Relaxed surfaces of HoNiC2 (Amm2)

Miller indices refer to the conventional cell with roughly a = 3.5 Å, b = 4.5 Å, c = 6.0 Å. A slab's termination, or an adsorbate's site, needn't be the most stable one. Unless it was free, the lattice is the bulk crystal's, which may come from another functional.

A (111) slab (12 C, 6 Ho and 6 Ni atoms), relaxed in r2SCAN with the first 8 atoms held:
24
Lattice="3.7255 0 0 1.0412 5.0441 0 0 0 29.1166" pbc="T T F"
C 1.885 0.881 12.714
C 2.706 0.105 13.486
Ho 3.725 2.507 13.604
Ni 1.861 4.752 13.88
C 1.885 3.388 15.236
C 2.706 2.612 16.008
Ho 3.725 5.015 16.127
Ni 0.82 2.215 16.403
C 2.908 1.09 7.992
C 3.744 0.181 8.457
Ho 1.088 2.547 8.569
Ni 2.88 4.791 8.891
C 2.928 3.396 10.193
C 3.761 2.657 10.98
Ho 3.716 0.006 11.079
Ni 1.858 2.234 11.36
C 0.84 0.846 17.746
C 1.65 0.079 18.544
Ho 2.658 2.472 18.638
Ni 4.542 4.739 18.956
C 0.815 3.372 20.335
C 1.576 2.439 21.007
Ho 2.663 4.929 21.128
Ni 3.416 2.041 21.217

A (100) slab (8 C, 4 Ho and 4 Ni atoms), relaxed in r2SCAN with the first 8 atoms held:
16
Lattice="3.7255 0 0 -1.0412 3.5771 0 0 0 27.7873" pbc="T T F"
Ho -1.041 3.577 11.226
Ni 1.864 1.397 13.005
C -0.022 1.957 13.005
C 0.8 3.051 13.005
Ho -1.041 3.577 14.783
Ni 1.864 1.397 16.561
C -0.022 1.957 16.561
C 0.8 3.051 16.561
Ho 3.706 0.015 7.752
C -0.067 1.971 9.374
C 0.773 3.09 9.374
Ni 1.819 1.43 9.456
Ho 3.715 0.008 18.483
Ni 1.914 1.359 20.026
C 0.038 1.946 20.019
C 0.827 2.997 20.019

A (102) slab (14 C, 7 Ho and 7 Ni atoms), relaxed in r2SCAN with the first 12 atoms held:
28
Lattice="4.4722 0 0 -2.2361 4.6397 0 0 0 29.9144" pbc="T T F"
Ni 2.236 0.944 12.238
Ho 0 2.725 12.88
C 0.684 0.215 13.108
C 3.788 0.215 13.108
Ni 2.236 3.67 14.522
Ho 2.236 0.812 15.164
C -0.684 2.941 15.392
C 0.684 2.941 15.392
Ni 0 1.756 16.806
Ho 2.236 3.538 17.448
C 1.552 1.027 17.676
C 2.92 1.027 17.676
Ni 0 0.162 8.126
Ho 2.236 1.906 8.307
C -0.655 4.024 8.386
C 0.655 4.024 8.386
Ni 0 2.701 9.834
Ho 2.236 4.598 10.65
C 1.552 2.106 10.802
C 2.921 2.106 10.802
Ni 0 4.498 19.107
Ho 0 1.634 19.684
C -1.548 3.779 20.012
C 1.548 3.779 20.012
Ni 2.236 2.577 21.418
Ho 0 4.404 21.932
C -0.649 1.826 22.144
C 0.649 1.826 22.144

A (211) slab (14 C, 7 Ho and 7 Ni atoms), relaxed in r2SCAN with the first 10 atoms held:
28
Lattice="3.7255 0 0 -1.6431 7.9893 0 0 0 26.2521" pbc="T T F"
C 0.022 2.544 11.342
Ni 1.861 2.042 11.591
Ho 1.041 4.786 12.213
C 1.885 0.32 12.447
C 1.063 7.33 12.934
Ni -0.823 6.828 13.183
Ho -0.001 1.583 13.805
C -0.8 5.107 14.039
C 0.022 4.127 14.526
Ni 1.861 3.625 14.776
C 2.891 2.038 8.05
C -0.002 1.06 8.306
Ni 1.828 0.489 8.557
Ho 1.067 3.221 8.991
C 0.231 6.72 9.344
C 1.03 5.741 9.749
Ni -0.849 5.24 10.047
Ho -1.623 7.964 10.53
C 2.926 3.518 10.879
Ho 1.017 6.354 15.371
C 1.894 1.907 15.611
C 2.723 0.953 16.167
Ni 0.838 0.437 16.353
Ho 0.001 3.197 17
C -0.818 6.752 17.331
Ni 1.799 5.194 17.725
C -0.05 5.628 17.658
Ho 1.033 7.831 18.395
